Relaxed structures from a DFT study of these cases:
- HfCl4 adsorbed on a full inhibitor layer of iodoethane (bound by EtI → C2H5* + I*; 1.7 per nm²) on amorphous HfO2 with 6.7 OH per nm²
- the reaction HfCl4 → HfCl3* + Cl* at a full inhibitor layer of iodoethane (bound by EtI → C2H5* + I*; 1.7 per nm²) on amorphous HfO2 with 6.7 OH per nm²
- the reaction O-H* + HfCl4 → O-HfCl3* + HCl at a full inhibitor layer of iodoethane (bound by EtI → C2H5* + I*; 1.7 per nm²) on amorphous HfO2 with 6.7 OH per nm²
- the reaction [I]* + HfCl4 → Cl* + [I]HfCl3 at a full inhibitor layer of iodoethane (bound by EtI → C2H5* + I*; 1.7 per nm²) on amorphous HfO2 with 6.7 OH per nm²
- HfCl4 adsorbed on a full inhibitor layer of iodoethane (bound by EtI → C2H5* + I*; 1.7 per nm²), less one molecule per cell, on amorphous HfO2 with 6.7 OH per nm²
- the reaction HfCl4 → HfCl3* + Cl* at a full inhibitor layer of iodoethane (bound by EtI → C2H5* + I*; 1.7 per nm²), less one molecule per cell, on amorphous HfO2 with 6.7 OH per nm²
- the reaction O-H* + HfCl4 → O-HfCl3* + HCl at a full inhibitor layer of iodoethane (bound by EtI → C2H5* + I*; 1.7 per nm²), less one molecule per cell, on amorphous HfO2 with 6.7 OH per nm²
- the reaction [I]* + HfCl4 → Cl* + [I]HfCl3* at a full inhibitor layer of iodoethane (bound by EtI → C2H5* + I*; 1.7 per nm²), less one molecule per cell, on amorphous HfO2 with 6.7 OH per nm²

They can include metastable forms and reference structures, such as a clean host or a free molecule. Learned potentials proposed many of the starting structures, and made any amorphous part.

A slab (C4Cl4H24Hf29I2O63), relaxed in r2SCAN+rVV10 with the first 49 atoms held:
126
Lattice="11.0452 0 0 -0.3012 10.8186 0 0 0 30" pbc="T T F"
H 3.936 6.808 6
O 4.147 7.473 6.655
H 0.503 1.544 7.021
H 2.618 3.776 7.005
O 1.034 0.885 7.479
O 1.971 3.436 7.627
H 6.892 8.544 7.691
O 1.544 9.102 7.87
O 9.528 8.735 8.066
Hf 3.057 7.979 8.209
H 4.377 10.627 8.22
O 2.018 6.307 8.3
O 4.565 9.685 8.312
O 6.901 8.257 8.61
Hf -0.088 9.996 8.559
O 10.165 4.413 8.75
Hf 2.333 1.742 8.914
O 4.261 1.958 8.916
Hf 1.026 4.792 8.981
H 6.879 6.044 8.958
O 9.872 0.572 9.287
O 6.962 5.309 9.578
O 7.571 2.533 9.751
Hf 8.725 8.243 9.782
O 1.72 0.124 9.932
Hf 5.617 9.168 10.042
O 1.548 3.061 10.13
Hf 8.717 4.309 10.109
O 3.958 7.954 10.117
Hf 5.618 2.347 10.356
O 9.403 6.454 10.389
O 10.53 9.066 10.431
O 5.564 0.263 10.567
Hf 8.797 1.012 10.78
O 7.66 9.826 10.836
O 0.983 5.385 10.872
O 5.046 4.194 10.951
O 6.887 7.56 10.973
O 9.74 2.813 11.216
Hf 6.206 5.764 11.69
O 1.466 8.172 11.661
Hf 0.733 10.249 11.7
Hf -0.152 6.857 11.828
Hf 0.517 3.438 11.92
O 7.726 4.499 11.956
O 4.279 2.079 12.061
O 6.846 1.814 12.203
Hf 3.387 7.977 12.179
O 5.192 9.052 12.168
O 10.001 0.172 12.229
O 1.017 1.501 12.356
O 4.175 6.155 12.391
O 10.285 5.065 12.613
O 2.805 10.204 12.553
Hf 5.194 0.324 12.657
Hf 4.026 3.939 12.807
O 9.392 8.109 12.762
Hf 7.345 8.692 12.756
O 2.037 4.127 13.156
O 6.783 6.856 13.427
Hf 7.383 3.172 13.615
O 5.774 4.352 13.608
O 6.702 10.446 13.564
O 0.46 9.87 13.749
O 0.411 6.896 13.942
Hf 10.743 1.073 13.965
O -0.074 3.157 14.178
O 8.811 1.77 14.254
O 2.929 8.158 14.278
O 4.43 0.244 14.53
O 3.781 2.791 14.579
Hf 10.266 5.135 14.594
Hf 10.068 8.588 14.673
Hf 2.298 10.199 14.692
O 8.273 4.727 14.839
O 7.935 8.641 14.867
H 5.113 6.067 15.001
O 1.493 1.243 15.052
O 6.471 1.837 15.12
Hf 1.879 3.32 15.066
Hf 7.879 0.246 15.237
O 3.25 5.236 15.295
Hf 7.511 6.621 15.338
O 9.558 10.506 15.267
Hf 1.958 6.761 15.373
O 9.556 6.827 15.602
O 0.796 4.992 15.833
O 5.539 6.229 15.861
Hf 4.647 1.687 16.022
O 0.877 8.624 16.05
O 3.29 0.012 16.592
O 5.501 3.583 16.843
H 6.465 3.594 16.832
Cl 5.887 9.809 16.77
O 2.983 3.091 16.914
Hf 4.186 5.115 17.145
O 2.882 6.847 17.223
H 2.857 0.046 17.449
O 7.572 6.615 17.451
C 0.742 8.743 17.501
H -0.047 10.752 17.489
H 9.554 4.751 17.583
H 9.759 9.509 17.652
H 2.618 2.929 17.803
H 3.036 7.496 17.921
H 0.48 7.756 17.897
H 1.724 9.003 17.899
C -0.264 9.776 17.927
I 8.434 1.507 17.962
H 6.614 6.48 17.955
H 9.422 7.229 18.082
O 4.982 1.37 18.159
O 5.409 6.189 18.407
C 8.651 6.534 18.41
C 9.178 5.13 18.537
H 4.899 2.196 18.663
H 8.401 4.453 18.891
H -0.242 9.866 19.015
Hf 5.799 10.773 19.209
H 10.004 5.102 19.252
H 5.308 6.122 19.361
H 8.259 6.892 19.361
Cl 3.927 9.337 19.564
I 3.11 4.339 19.798
Cl 7.467 9.264 19.959
Cl 6.028 1.352 21.067

A slab (C4Cl4H24Hf29I2O63), relaxed in r2SCAN+rVV10 with the first 49 atoms held:
126
Lattice="11.0452 0 0 -0.3012 10.8186 0 0 0 30" pbc="T T F"
H 3.936 6.808 6
O 4.147 7.473 6.655
H 0.503 1.544 7.021
H 2.618 3.776 7.005
O 1.034 0.885 7.479
O 1.971 3.436 7.627
H 6.892 8.544 7.691
O 1.544 9.102 7.87
O 9.528 8.735 8.066
Hf 3.057 7.979 8.209
H 4.377 10.627 8.22
O 2.018 6.307 8.3
O 4.565 9.685 8.312
O 6.901 8.257 8.61
Hf -0.088 9.996 8.559
O 10.165 4.413 8.75
Hf 2.333 1.742 8.914
O 4.261 1.958 8.916
Hf 1.026 4.792 8.981
H 6.879 6.044 8.958
O 9.872 0.572 9.287
O 6.962 5.309 9.578
O 7.571 2.533 9.751
Hf 8.725 8.243 9.782
O 1.72 0.124 9.932
Hf 5.617 9.168 10.042
O 1.548 3.061 10.13
Hf 8.717 4.309 10.109
O 3.958 7.954 10.117
Hf 5.618 2.347 10.356
O 9.403 6.454 10.389
O 10.53 9.066 10.431
O 5.564 0.263 10.567
Hf 8.797 1.012 10.78
O 7.66 9.826 10.836
O 0.983 5.385 10.872
O 5.046 4.194 10.951
O 6.887 7.56 10.973
O 9.74 2.813 11.216
Hf 6.206 5.764 11.69
O 1.466 8.172 11.661
Hf 0.733 10.249 11.7
Hf -0.152 6.857 11.828
Hf 0.517 3.438 11.92
O 7.726 4.499 11.956
O 4.279 2.079 12.061
O 6.846 1.814 12.203
Hf 3.387 7.977 12.179
O 5.192 9.052 12.168
O 10.008 0.173 12.226
O 1.019 1.5 12.364
O 4.173 6.163 12.394
Hf 5.221 0.336 12.646
O 10.288 5.057 12.606
O 2.804 10.223 12.557
Hf 4.039 3.938 12.815
O 9.373 8.119 12.775
Hf 7.338 8.677 12.778
O 2.046 4.115 13.154
O 6.801 6.827 13.445
Hf 7.402 3.181 13.606
O 5.783 4.36 13.601
O 6.711 10.447 13.575
O 0.458 9.871 13.755
O 0.391 6.897 13.927
Hf 10.743 1.059 13.971
O 8.821 1.757 14.242
O -0.065 3.148 14.186
O 2.92 8.188 14.284
O 4.476 0.253 14.52
O 3.796 2.77 14.584
Hf 10.266 5.13 14.587
Hf 10.042 8.585 14.69
Hf 2.32 10.249 14.66
O 8.282 4.709 14.801
O 7.867 8.623 14.917
O 1.507 1.232 15.067
O 6.501 1.923 15.082
Hf 1.891 3.322 15.064
H 5.014 6.311 15.077
Hf 7.86 0.268 15.25
O 3.244 5.25 15.282
O 9.543 10.494 15.288
Hf 7.484 6.565 15.367
Hf 1.938 6.782 15.359
O 9.519 6.81 15.585
O 0.814 4.999 15.805
O 5.484 6.373 15.926
Hf 4.718 1.72 16.026
O 0.783 8.571 16.057
H 5.291 9.911 16.325
O 3.404 0.003 16.576
O 5.892 10.608 16.634
H 6.415 3.79 16.746
O 5.464 3.635 16.788
O 2.994 3.083 16.921
Hf 4.089 5.122 17.169
O 2.876 6.94 17.169
H 9.763 4.248 17.337
H 10.164 8.589 17.306
H 2.902 0.017 17.396
O 7.548 5.801 17.408
C 0.212 8.637 17.399
H 0.419 10.775 17.553
H 10.319 5.89 17.729
H 2.606 2.927 17.801
H 3.047 7.605 17.85
I 8.598 1.537 17.939
H 6.616 5.973 17.889
H 0.515 7.739 17.947
C 9.774 5.028 18.104
C 0.572 9.883 18.166
Cl 7.731 8.696 18.261
C 8.381 5.384 18.521
O 5.372 6.024 18.464
H 1.593 9.838 18.553
Cl 4.917 1.532 18.77
Hf 6.193 10.44 18.833
H 7.88 4.522 18.973
H 10.321 4.626 18.957
H -0.091 9.965 19.03
H 8.387 6.201 19.247
Cl 4.338 8.99 19.162
H 5.276 5.922 19.414
I 2.594 4.65 19.66
Cl 6.84 10.783 21.042

A slab (C4Cl4H24Hf29I2O63), relaxed in r2SCAN+rVV10 with the first 49 atoms held:
126
Lattice="11.0452 0 0 -0.3012 10.8186 0 0 0 30" pbc="T T F"
H 3.936 6.808 6
O 4.147 7.473 6.655
H 0.503 1.544 7.021
H 2.618 3.776 7.005
O 1.034 0.885 7.479
O 1.971 3.436 7.627
H 6.892 8.544 7.691
O 1.544 9.102 7.87
O 9.528 8.735 8.066
Hf 3.057 7.979 8.209
H 4.377 10.627 8.22
O 2.018 6.307 8.3
O 4.565 9.685 8.312
O 6.901 8.257 8.61
Hf -0.088 9.996 8.559
O 10.165 4.413 8.75
Hf 2.333 1.742 8.914
O 4.261 1.958 8.916
Hf 1.026 4.792 8.981
H 6.879 6.044 8.958
O 9.872 0.572 9.287
O 6.962 5.309 9.578
O 7.571 2.533 9.751
Hf 8.725 8.243 9.782
O 1.72 0.124 9.932
Hf 5.617 9.168 10.042
O 1.548 3.061 10.13
Hf 8.717 4.309 10.109
O 3.958 7.954 10.117
Hf 5.618 2.347 10.356
O 9.403 6.454 10.389
O 10.53 9.066 10.431
O 5.564 0.263 10.567
Hf 8.797 1.012 10.78
O 7.66 9.826 10.836
O 0.983 5.385 10.872
O 5.046 4.194 10.951
O 6.887 7.56 10.973
O 9.74 2.813 11.216
Hf 6.206 5.764 11.69
O 1.466 8.172 11.661
Hf 0.733 10.249 11.7
Hf -0.152 6.857 11.828
Hf 0.517 3.438 11.92
O 7.726 4.499 11.956
O 4.279 2.079 12.061
O 6.846 1.814 12.203
Hf 3.387 7.977 12.179
O 5.192 9.052 12.168
O 10.003 0.173 12.227
O 1.018 1.501 12.355
O 4.176 6.156 12.391
O 10.285 5.063 12.61
O 2.804 10.203 12.553
Hf 5.199 0.325 12.657
Hf 4.026 3.941 12.808
O 9.392 8.111 12.763
Hf 7.347 8.685 12.76
O 2.037 4.127 13.156
O 6.79 6.848 13.426
Hf 7.384 3.178 13.61
O 5.774 4.353 13.607
O 6.707 10.443 13.566
O 0.46 9.87 13.75
O 0.409 6.893 13.94
Hf 10.743 1.073 13.961
O 8.813 1.775 14.241
O -0.072 3.157 14.176
O 2.926 8.16 14.282
O 4.426 0.253 14.528
O 3.783 2.798 14.582
Hf 10.269 5.134 14.591
Hf 10.065 8.587 14.678
Hf 2.297 10.204 14.692
O 8.279 4.724 14.833
O 7.933 8.627 14.876
H 5.081 6.175 14.992
O 1.494 1.245 15.052
O 6.471 1.843 15.116
Hf 1.878 3.319 15.066
Hf 7.881 0.262 15.231
O 3.25 5.249 15.286
Hf 7.513 6.607 15.345
O 9.553 10.509 15.263
Hf 1.95 6.765 15.375
O 9.559 6.823 15.603
O 0.797 4.989 15.835
O 5.52 6.284 15.853
Hf 4.652 1.693 16.024
O 0.863 8.622 16.051
O 3.29 0.016 16.594
Cl 5.883 9.831 16.738
O 5.509 3.6 16.835
H 6.474 3.602 16.844
O 2.988 3.1 16.913
Hf 4.192 5.13 17.125
O 2.868 6.846 17.227
H 2.833 0.056 17.439
O 7.595 6.379 17.443
C 0.693 8.698 17.502
H -0.158 10.682 17.546
H 9.683 9.392 17.615
H 2.632 2.954 17.808
H 9.378 5.412 17.784
I 8.455 1.596 17.943
H 3.018 7.49 17.929
H 0.45 7.695 17.864
H 1.657 8.979 17.929
C 10.688 9.682 17.932
H 6.613 6.37 17.975
O 5.023 1.367 18.158
C 8.701 6.082 18.321
O 5.401 6.243 18.383
H 9.232 7.018 18.517
H 4.939 2.189 18.669
H 10.67 9.725 19.024
Hf 5.845 10.751 19.18
H 5.319 6.145 19.336
H 7.638 4.554 19.419
C 8.235 5.449 19.609
Cl 3.946 9.37 19.576
Cl 7.486 9.121 19.738
I 3.168 4.334 19.801
H 9.107 5.148 20.193
H 7.654 6.151 20.209
Cl 6.179 1.271 21.081

A slab (C4H24Hf28I2O63), relaxed in r2SCAN+rVV10 with the first 49 atoms held:
121
Lattice="11.0452 0 0 -0.3012 10.8186 0 0 0 27.5" pbc="T T F"
H 3.936 6.808 6
O 4.147 7.473 6.655
H 0.503 1.544 7.021
H 2.618 3.776 7.005
O 1.034 0.885 7.479
O 1.971 3.436 7.627
H 6.892 8.544 7.691
O 1.544 9.102 7.869
O 9.528 8.735 8.066
Hf 3.057 7.979 8.209
H 4.377 10.627 8.22
O 2.018 6.307 8.3
O 4.565 9.685 8.312
O 6.901 8.257 8.61
Hf -0.088 9.996 8.559
O 10.165 4.413 8.75
Hf 2.333 1.742 8.914
O 4.261 1.958 8.916
Hf 1.026 4.792 8.981
H 6.879 6.044 8.958
O 9.872 0.572 9.287
O 6.962 5.309 9.578
O 7.571 2.533 9.751
Hf 8.725 8.243 9.782
O 1.72 0.124 9.932
Hf 5.617 9.168 10.042
O 1.548 3.061 10.13
Hf 8.717 4.309 10.109
O 3.958 7.954 10.117
Hf 5.618 2.347 10.356
O 9.403 6.454 10.389
O 10.53 9.066 10.431
O 5.564 0.263 10.567
Hf 8.797 1.012 10.78
O 7.66 9.826 10.836
O 0.983 5.385 10.872
O 5.046 4.194 10.951
O 6.887 7.56 10.973
O 9.74 2.813 11.215
Hf 6.206 5.764 11.69
O 1.466 8.172 11.661
Hf 0.733 10.249 11.7
Hf -0.152 6.857 11.828
Hf 0.517 3.438 11.92
O 7.726 4.499 11.956
O 4.279 2.079 12.061
O 6.846 1.814 12.203
Hf 3.387 7.977 12.179
O 5.192 9.052 12.168
O 10.022 0.164 12.213
O 1.026 1.496 12.367
O 4.156 6.151 12.361
O 10.295 5.058 12.618
O 2.781 10.197 12.569
Hf 5.247 0.34 12.658
Hf 4.026 3.939 12.799
O 9.379 8.102 12.799
Hf 7.333 8.691 12.794
O 2.047 4.112 13.158
O 6.774 6.854 13.446
Hf 7.419 3.199 13.584
O 5.769 4.402 13.59
O 6.723 10.452 13.612
O 0.447 9.845 13.76
Hf 10.74 1.051 13.965
O 0.423 6.872 13.956
O 8.82 1.785 14.142
O -0.045 3.133 14.166
O 2.95 8.135 14.285
O 4.454 0.16 14.514
O 3.818 2.75 14.581
Hf 10.292 5.107 14.606
Hf 10.046 8.578 14.699
Hf 2.308 10.167 14.67
O 8.3 4.738 14.782
O 7.891 8.593 14.938
O 6.447 1.981 14.972
H 5.479 5.341 14.989
O 1.516 1.187 15.07
Hf 1.891 3.27 15.06
O 9.503 10.494 15.25
Hf 7.849 0.397 15.283
O 3.286 5.159 15.281
Hf 7.532 6.579 15.35
Hf 1.997 6.696 15.35
O 9.567 6.797 15.627
O 0.835 4.953 15.827
O 5.7 5.74 15.876
Hf 4.715 1.607 15.974
O 0.906 8.586 16.055
O 3.363 0.009 16.669
O 6.249 0.138 16.653
O 2.964 2.996 16.927
Hf 4.196 4.928 17.13
H 5.638 10.142 17.058
O 5.429 3.21 17.223
O 2.904 6.71 17.212
H 2.668 0.258 17.287
H 6.398 3.26 17.314
H 0.456 0.007 17.403
I 8.964 2.225 17.514
O 7.538 6.72 17.496
C 0.787 8.748 17.493
H 9.883 9.703 17.635
H 2.556 2.896 17.805
H 0.418 7.805 17.913
H 1.794 8.924 17.883
C -0.119 9.888 17.893
H 9.463 6.172 17.978
H 6.625 6.42 17.976
H 2.681 7.016 18.095
O 5.41 5.988 18.408
C 8.642 6.727 18.433
H 8.958 7.765 18.568
H -0.067 10.031 18.974
H 5.286 5.851 19.351
H 7.921 5.073 19.611
I 2.788 4.502 19.762
C 8.251 6.104 19.752
H 7.464 6.673 20.25
H 9.122 6.09 20.409

A slab (C4H24Hf28I2O63), relaxed in r2SCAN+rVV10 with the first 49 atoms held:
121
Lattice="11.0452 0 0 -0.3012 10.8186 0 0 0 27.5" pbc="T T F"
H 3.936 6.808 6
O 4.147 7.473 6.655
H 0.503 1.544 7.021
H 2.618 3.776 7.005
O 1.034 0.885 7.479
O 1.971 3.436 7.627
H 6.892 8.544 7.691
O 1.544 9.102 7.869
O 9.528 8.735 8.066
Hf 3.057 7.979 8.209
H 4.377 10.627 8.22
O 2.018 6.307 8.3
O 4.565 9.685 8.312
O 6.901 8.257 8.61
Hf -0.088 9.996 8.559
O 10.165 4.413 8.75
Hf 2.333 1.742 8.914
O 4.261 1.958 8.916
Hf 1.026 4.792 8.981
H 6.879 6.044 8.958
O 9.872 0.572 9.287
O 6.962 5.309 9.578
O 7.571 2.533 9.751
Hf 8.725 8.243 9.782
O 1.72 0.124 9.932
Hf 5.617 9.168 10.042
O 1.548 3.061 10.13
Hf 8.717 4.309 10.109
O 3.958 7.954 10.117
Hf 5.618 2.347 10.356
O 9.403 6.454 10.389
O 10.53 9.066 10.431
O 5.564 0.263 10.567
Hf 8.797 1.012 10.78
O 7.66 9.826 10.836
O 0.983 5.385 10.872
O 5.046 4.194 10.951
O 6.887 7.56 10.973
O 9.74 2.813 11.215
Hf 6.206 5.764 11.69
O 1.466 8.172 11.661
Hf 0.733 10.249 11.7
Hf -0.152 6.857 11.828
Hf 0.517 3.438 11.92
O 7.726 4.499 11.956
O 4.279 2.079 12.061
O 6.846 1.814 12.203
Hf 3.387 7.977 12.179
O 5.192 9.052 12.168
O 10.02 0.162 12.216
O 1.023 1.496 12.364
O 4.157 6.149 12.358
O 10.301 5.061 12.626
O 2.779 10.192 12.566
Hf 5.246 0.34 12.656
Hf 4.027 3.938 12.802
O 9.382 8.097 12.793
Hf 7.337 8.703 12.785
O 2.05 4.107 13.158
O 6.76 6.869 13.447
Hf 7.431 3.191 13.588
O 5.775 4.397 13.592
O 6.722 10.46 13.601
O 0.448 9.846 13.757
Hf 10.745 1.049 13.968
O 0.415 6.878 13.972
O 8.826 1.775 14.141
O -0.045 3.134 14.172
O 2.951 8.129 14.284
O 4.452 0.157 14.507
O 3.827 2.755 14.591
Hf 10.286 5.112 14.616
Hf 10.049 8.576 14.696
Hf 2.308 10.162 14.67
O 8.297 4.741 14.781
O 7.901 8.62 14.911
O 6.456 1.976 14.975
H 5.555 5.202 14.988
O 1.527 1.189 15.065
Hf 1.893 3.271 15.061
Hf 7.858 0.377 15.282
O 3.29 5.162 15.278
Hf 7.51 6.597 15.333
O 9.522 10.493 15.266
Hf 2.001 6.695 15.361
O 9.543 6.804 15.644
O 0.836 4.956 15.831
O 5.743 5.636 15.877
Hf 4.725 1.593 15.972
O 0.916 8.608 16.057
O 6.253 0.108 16.639
O 3.087 10.808 16.664
O 2.954 3.002 16.93
H 5.622 10.096 16.994
Hf 4.207 4.903 17.121
O 2.918 6.699 17.22
H 0.741 0.132 17.339
H 2.723 0.198 17.327
O 5.417 3.166 17.255
H 6.385 3.223 17.359
O 7.288 7.104 17.389
I 8.946 2.19 17.518
C 0.824 8.815 17.493
H 10.057 10.023 17.662
H 2.543 2.903 17.808
H 8.888 8.312 17.782
H 6.474 6.6 17.921
H 0.343 7.932 17.932
H 1.846 8.869 17.875
C 0.077 10.071 17.878
H 2.659 6.947 18.113
H 9.623 5.96 18.206
C 8.247 7.618 18.329
O 5.443 5.945 18.406
C 9.05 6.503 18.96
H 0.19 10.245 18.951
H 7.7 8.195 19.08
H 5.3 5.873 19.353
H 8.396 5.791 19.466
H 9.744 6.907 19.7
I 2.798 4.519 19.768

A slab (C4Cl4H24Hf29I2O63), relaxed in r2SCAN+rVV10 with the first 49 atoms held:
126
Lattice="11.0452 0 0 -0.3012 10.8186 0 0 0 30" pbc="T T F"
H 3.936 6.808 6
O 4.147 7.473 6.655
H 0.503 1.544 7.021
H 2.618 3.776 7.005
O 1.034 0.885 7.479
O 1.971 3.436 7.627
H 6.892 8.544 7.691
O 1.544 9.102 7.87
O 9.528 8.735 8.066
Hf 3.057 7.979 8.209
H 4.377 10.627 8.22
O 2.018 6.307 8.3
O 4.565 9.685 8.312
O 6.901 8.257 8.61
Hf -0.088 9.996 8.559
O 10.165 4.413 8.75
Hf 2.333 1.742 8.914
O 4.261 1.958 8.916
Hf 1.026 4.792 8.981
H 6.879 6.044 8.958
O 9.872 0.572 9.287
O 6.962 5.309 9.578
O 7.571 2.533 9.751
Hf 8.725 8.243 9.782
O 1.72 0.124 9.932
Hf 5.617 9.168 10.042
O 1.548 3.061 10.13
Hf 8.717 4.309 10.109
O 3.958 7.954 10.117
Hf 5.618 2.347 10.356
O 9.403 6.454 10.389
O 10.53 9.066 10.431
O 5.564 0.263 10.567
Hf 8.797 1.012 10.78
O 7.66 9.826 10.836
O 0.983 5.385 10.872
O 5.046 4.194 10.951
O 6.887 7.56 10.973
O 9.74 2.813 11.216
Hf 6.206 5.764 11.69
O 1.466 8.172 11.661
Hf 0.733 10.249 11.7
Hf -0.152 6.857 11.828
Hf 0.517 3.438 11.92
O 7.726 4.499 11.956
O 4.279 2.079 12.061
O 6.846 1.814 12.203
Hf 3.387 7.977 12.179
O 5.192 9.052 12.168
O 10.011 0.166 12.224
O 1.018 1.496 12.364
O 4.161 6.15 12.361
O 10.304 5.061 12.628
O 2.777 10.193 12.565
Hf 5.235 0.34 12.656
Hf 4.028 3.938 12.801
O 9.38 8.099 12.797
Hf 7.339 8.707 12.783
O 2.05 4.11 13.154
O 6.76 6.87 13.442
Hf 7.429 3.188 13.587
O 5.777 4.4 13.595
O 6.721 10.462 13.601
O 0.441 9.849 13.758
Hf 10.746 1.051 13.974
O 0.415 6.881 13.977
O 8.828 1.784 14.17
O -0.039 3.136 14.18
O 2.948 8.125 14.277
O 4.447 0.153 14.508
O 3.828 2.748 14.568
Hf 10.295 5.119 14.619
Hf 10.049 8.58 14.703
Hf 2.302 10.158 14.679
O 8.3 4.743 14.772
O 7.894 8.619 14.916
O 6.45 1.972 14.969
H 5.557 5.188 14.992
O 1.529 1.187 15.063
Hf 1.904 3.278 15.059
Hf 7.844 0.374 15.278
O 3.278 5.142 15.291
Hf 7.506 6.588 15.314
O 9.515 10.501 15.284
Hf 2.017 6.699 15.376
O 9.535 6.803 15.636
O 0.839 4.961 15.842
O 5.747 5.634 15.878
Hf 4.71 1.591 15.97
O 0.917 8.617 16.054
O 6.258 0.13 16.652
O 3.096 10.785 16.66
O 3 2.938 16.903
Hf 4.231 4.918 17.139
H 5.656 10.154 17.103
O 5.437 3.175 17.232
O 3.021 6.759 17.18
H 6.411 3.227 17.268
H 0.75 0.135 17.375
H 2.768 0.116 17.372
O 7.288 7.06 17.408
C 0.828 8.816 17.497
I 8.88 2.295 17.578
H 8.913 8.266 17.609
H 10.059 10.022 17.687
H 2.583 2.788 17.767
H 6.551 6.604 17.943
H 0.362 7.925 17.932
H 1.848 8.871 17.88
C 0.08 10.067 17.9
H 3 7.261 18.011
H 9.701 5.975 18.151
C 8.319 7.629 18.263
O 5.329 5.835 18.563
C 9.156 6.55 18.901
H 7.822 8.254 19.003
H 0.198 10.217 18.975
H 7.17 3.461 19.543
H 8.531 5.874 19.485
I 2.494 4.441 19.645
H 9.873 6.999 19.593
Cl 3.472 8.052 20.103
Hf 4.869 6.149 20.459
Cl 6.514 3.715 20.643
Cl 6.74 7.368 21.177
Cl 4.369 5.244 22.594

A slab (C4Cl3H23Hf29I2O63), relaxed in r2SCAN+rVV10 with the first 49 atoms held:
124
Lattice="11.0452 0 0 -0.3012 10.8186 0 0 0 30" pbc="T T F"
H 3.936 6.808 6
O 4.147 7.473 6.655
H 0.503 1.544 7.021
H 2.618 3.776 7.005
O 1.034 0.885 7.479
O 1.971 3.436 7.627
H 6.892 8.544 7.691
O 1.544 9.102 7.87
O 9.528 8.735 8.066
Hf 3.057 7.979 8.209
H 4.377 10.627 8.22
O 2.018 6.307 8.3
O 4.565 9.685 8.312
O 6.901 8.257 8.61
Hf -0.088 9.996 8.559
O 10.165 4.413 8.75
Hf 2.333 1.742 8.914
O 4.261 1.958 8.916
Hf 1.026 4.792 8.981
H 6.879 6.044 8.958
O 9.872 0.572 9.287
O 6.962 5.309 9.578
O 7.571 2.533 9.751
Hf 8.725 8.243 9.782
O 1.72 0.124 9.932
Hf 5.617 9.168 10.042
O 1.548 3.061 10.13
Hf 8.717 4.309 10.109
O 3.958 7.954 10.117
Hf 5.618 2.347 10.356
O 9.403 6.454 10.389
O 10.53 9.066 10.431
O 5.564 0.263 10.567
Hf 8.797 1.012 10.78
O 7.66 9.826 10.836
O 0.983 5.385 10.872
O 5.046 4.194 10.951
O 6.887 7.56 10.973
O 9.74 2.813 11.216
Hf 6.206 5.764 11.69
O 1.466 8.172 11.661
Hf 0.733 10.249 11.7
Hf -0.152 6.857 11.828
Hf 0.517 3.438 11.92
O 7.726 4.499 11.956
O 4.279 2.079 12.061
O 6.846 1.814 12.203
Hf 3.387 7.977 12.179
O 5.192 9.052 12.168
O 10.019 0.16 12.213
O 1.024 1.494 12.361
O 4.16 6.149 12.359
O 10.296 5.06 12.615
O 2.784 10.188 12.569
Hf 5.244 0.338 12.659
Hf 4.027 3.939 12.803
O 9.383 8.099 12.793
Hf 7.337 8.706 12.786
O 2.053 4.107 13.164
O 6.765 6.867 13.443
Hf 7.431 3.185 13.582
O 5.776 4.397 13.594
O 6.717 10.458 13.609
O 0.449 9.851 13.757
Hf 10.74 1.049 13.964
O 0.416 6.871 13.963
O 8.821 1.771 14.134
O -0.051 3.132 14.151
O 2.943 8.133 14.299
O 4.443 0.181 14.507
O 3.827 2.781 14.62
Hf 10.284 5.102 14.601
Hf 10.05 8.582 14.695
Hf 2.308 10.162 14.677
O 8.297 4.74 14.767
O 7.905 8.613 14.912
O 6.449 1.973 14.964
H 5.594 5.174 14.973
O 1.518 1.199 15.066
Hf 1.885 3.262 15.063
Hf 7.856 0.382 15.293
O 3.309 5.225 15.282
Hf 7.528 6.592 15.318
O 9.517 10.494 15.263
Hf 1.969 6.699 15.371
O 9.554 6.799 15.633
O 0.829 4.94 15.811
O 5.771 5.619 15.867
Hf 4.736 1.591 15.984
O 0.908 8.62 16.045
O 3.38 0.015 16.657
O 6.27 0.151 16.657
O 2.917 3.084 16.961
Hf 4.228 4.946 17.098
O 5.416 3.201 17.247
H 0.7 0.139 17.338
H 6.386 3.245 17.341
O 2.703 6.542 17.323
H 5.779 10.294 17.322
H 2.758 0.154 17.378
O 7.381 7.011 17.414
I 8.985 2.237 17.478
C 0.82 8.83 17.485
H 10.033 10.002 17.678
H 2.486 2.924 17.812
H 6.524 6.681 17.863
H 0.355 7.942 17.928
H 9.038 8.096 17.897
H 1.842 8.892 17.862
C 0.056 10.071 17.878
H 9.639 5.676 18.154
H 2.324 6.862 18.155
O 5.244 6.15 18.394
C 8.368 7.402 18.404
C 9.106 6.204 18.946
H 0.181 10.236 18.951
H 7.839 7.95 19.186
H 8.419 5.505 19.426
Cl 5.29 9.125 19.357
H 9.83 6.528 19.697
I 3.233 4.26 20.037
Hf 4.548 6.936 20.003
Cl 2.314 7.749 20.353
Cl 5.98 6.547 21.787
